Relaxed structures: Rb2HfCl4Br2

In Rb2HfCl4Br2, a fraction x of the Rb atoms was replaced by Cs. Every composition used one cell of 9 atoms with 2 of these sites, and the atoms and the lattice relaxed.

Rb2HfCl4Br2 (I4/mmm), relaxed in HSE06 (our DFT code):
{"group": "I4/mmm", "cell": {"a": 7.439, "c": 10.663}, "sites": [["Br", "4e", 0, 0, 0.2464], ["Cl", "8h", 0.2326, 0.2326, 0], ["Hf", "2a", 0, 0, 0], ["Rb", "4d", 0, 0.5, 0.25]]}

Rb2HfCl4Br2 (I4/mmm), relaxed in LDA (VASP):
{"group": "I4/mmm", "cell": {"a": 7.002, "c": 10.047}, "sites": [["Br", "4e", 0, 0, 0.257], ["Cl", "8h", 0.2438, 0.2438, 0], ["Hf", "2a", 0, 0, 0], ["Rb", "4d", 0, 0.5, 0.25]]}

Rb2HfCl4Br2 (I4/mmm), relaxed in r2SCAN+rVV10 (our DFT code):
{"group": "I4/mmm", "cell": {"a": 7.197, "c": 10.318}, "sites": [["Br", "4e", 0, 0, 0.2534], ["Cl", "8h", 0.2401, 0.2401, 0], ["Hf", "2a", 0, 0, 0], ["Rb", "4d", 0, 0.5, 0.25]]}

Rb2HfCl4Br2 (I4/mmm), relaxed in r2SCAN-L (VASP):
{"group": "I4/mmm", "cell": {"a": 7.217, "c": 10.378}, "sites": [["Br", "4e", 0, 0, 0.252], ["Cl", "8h", 0.239, 0.239, 0], ["Hf", "2a", 0, 0, 0], ["Rb", "4d", 0, 0.5, 0.25]]}

Rb2HfCl4Br2 (I4/mmm), relaxed in r2SCAN0 (VASP):
{"group": "I4/mmm", "cell": {"a": 7.279, "c": 10.434}, "sites": [["Br", "4e", 0, 0, 0.2497], ["Cl", "8h", 0.2361, 0.2361, 0], ["Hf", "2a", 0, 0, 0], ["Rb", "4d", 0, 0.5, 0.25]]}

CsRbHfCl4Br2 (I-4m2), relaxed in PBEsol (our DFT code):
{"group": "I-4m2", "cell": {"a": 7.37, "c": 10.375}, "sites": [["Br", "4e", 0, 0, 0.2515], ["Cl", "8g", 0.234, 0.234, 0], ["Cs", "2c", 0, 0.5, 0.25], ["Hf", "2a", 0, 0, 0], ["Rb", "2d", 0, 0.5, 0.75]]}

CsRbHfCl4Br2 (I-4m2), relaxed in r2SCAN (our DFT code):
{"group": "I-4m2", "cell": {"a": 7.465, "c": 10.504}, "sites": [["Br", "4e", 0, 0, 0.2498], ["Cl", "8g", 0.2322, 0.2322, 0], ["Cs", "2c", 0, 0.5, 0.25], ["Hf", "2a", 0, 0, 0], ["Rb", "2d", 0, 0.5, 0.75]]}

CsRbHfCl4Br2 (I-4m2), relaxed in LDA (VASP):
{"group": "I-4m2", "cell": {"a": 7.135, "c": 10.019}, "sites": [["Br", "4e", 0, 0, 0.2578], ["Cl", "8g", 0.2398, 0.2398, 0], ["Cs", "2c", 0, 0.5, 0.25], ["Hf", "2a", 0, 0, 0], ["Rb", "2d", 0, 0.5, 0.75]]}

CsRbHfCl4Br2 (I-4m2), relaxed in r2SCAN+rVV10 (our DFT code):
{"group": "I-4m2", "cell": {"a": 7.333, "c": 10.312}, "sites": [["Br", "4e", 0, 0, 0.2537], ["Cl", "8g", 0.2361, 0.2361, 0], ["Cs", "2d", 0, 0.5, 0.75], ["Hf", "2a", 0, 0, 0], ["Rb", "2c", 0, 0.5, 0.25]]}

CsRbHfCl4Br2 (I-4m2), relaxed in r2SCAN-L (VASP):
{"group": "I-4m2", "cell": {"a": 7.365, "c": 10.385}, "sites": [["Br", "4e", 0, 0, 0.252], ["Cl", "8g", 0.2346, 0.2346, 0], ["Cs", "2c", 0, 0.5, 0.25], ["Hf", "2a", 0, 0, 0], ["Rb", "2d", 0, 0.5, 0.75]]}

CsRbHfCl4Br2 (I-4m2), relaxed in r2SCAN0 (VASP):
{"group": "I-4m2", "cell": {"a": 7.429, "c": 10.447}, "sites": [["Br", "4e", 0, 0, 0.2495], ["Cl", "8g", 0.2317, 0.2317, 0], ["Cs", "2c", 0, 0.5, 0.25], ["Hf", "2a", 0, 0, 0], ["Rb", "2d", 0, 0.5, 0.75]]}

Cs2HfCl4Br2 (I4/mmm), relaxed in HSE06 (our DFT code):
{"group": "I4/mmm", "cell": {"a": 7.698, "c": 10.779}, "sites": [["Br", "4e", 0, 0, 0.2438], ["Cl", "8h", 0.2252, 0.2252, 0], ["Cs", "4d", 0, 0.5, 0.25], ["Hf", "2a", 0, 0, 0]]}

Cs2HfCl4Br2 (I4/mmm), relaxed in LDA (VASP):
{"group": "I4/mmm", "cell": {"a": 7.246, "c": 10.011}, "sites": [["Br", "4e", 0, 0, 0.2581], ["Cl", "8h", 0.2364, 0.2364, 0], ["Cs", "4d", 0, 0.5, 0.25], ["Hf", "2a", 0, 0, 0]]}

Cs2HfCl4Br2 (I4/mmm), relaxed in r2SCAN+rVV10 (our DFT code):
{"group": "I4/mmm", "cell": {"a": 7.452, "c": 10.316}, "sites": [["Br", "4e", 0, 0, 0.2537], ["Cl", "8h", 0.2326, 0.2326, 0], ["Cs", "4d", 0, 0.5, 0.25], ["Hf", "2a", 0, 0, 0]]}

Cs2HfCl4Br2 (I4/mmm), relaxed in r2SCAN0 (VASP):
{"group": "I4/mmm", "cell": {"a": 7.551, "c": 10.481}, "sites": [["Br", "4e", 0, 0, 0.2488], ["Cl", "8h", 0.2281, 0.2281, 0], ["Cs", "4d", 0, 0.5, 0.25], ["Hf", "2a", 0, 0, 0]]}
